Relaxed crystal structures

Cs2PdS2 (Immm), relaxed in r2SCAN+rVV10:
{"group": "Immm", "cell": {"a": 3.698, "b": 7.46, "c": 10.347}, "sites": [["Cs", "4i", 0, 0, 0.3095], ["Pd", "2b", 0, 0.5, 0.5], ["S", "4g", 0, 0.204, 0]]}

Cs2PdSe2 (Immm), relaxed in r2SCAN+rVV10:
{"group": "Immm", "cell": {"a": 3.838, "b": 7.787, "c": 10.608}, "sites": [["Cs", "4i", 0, 0, 0.3066], ["Pd", "2b", 0, 0.5, 0.5], ["Se", "4g", 0, 0.207, 0]]}

Cs2PtSe2 (Immm), relaxed in r2SCAN+rVV10:
{"group": "Immm", "cell": {"a": 3.823, "b": 7.758, "c": 10.625}, "sites": [["Cs", "4i", 0, 0, 0.3043], ["Pt", "2b", 0, 0.5, 0.5], ["Se", "4g", 0, 0.2073, 0]]}

Rb2NiS2 (Immm), relaxed in r2SCAN+rVV10:
{"group": "Immm", "cell": {"a": 3.435, "b": 7.243, "c": 9.774}, "sites": [["Rb", "4i", 0, 0, 0.3105], ["Ni", "2b", 0, 0.5, 0.5], ["S", "4g", 0, 0.1996, 0]]}

K2PdSe2 (Cmc21), relaxed in r2SCAN:
{"group": "Cmc2_1", "cell": {"a": 3.782, "b": 11.982, "c": 12.331}, "sites": [["K", "4a", 0, 0.4288, 0.165], ["K", "4a", 0, 0.8242, 0.8774], ["Pd", "4a", 0, 0.1293, 0.0362], ["Se", "4a", 0, 0.7074, 0.1447], ["Se", "4a", 0, 0.5504, 0.9279]]}
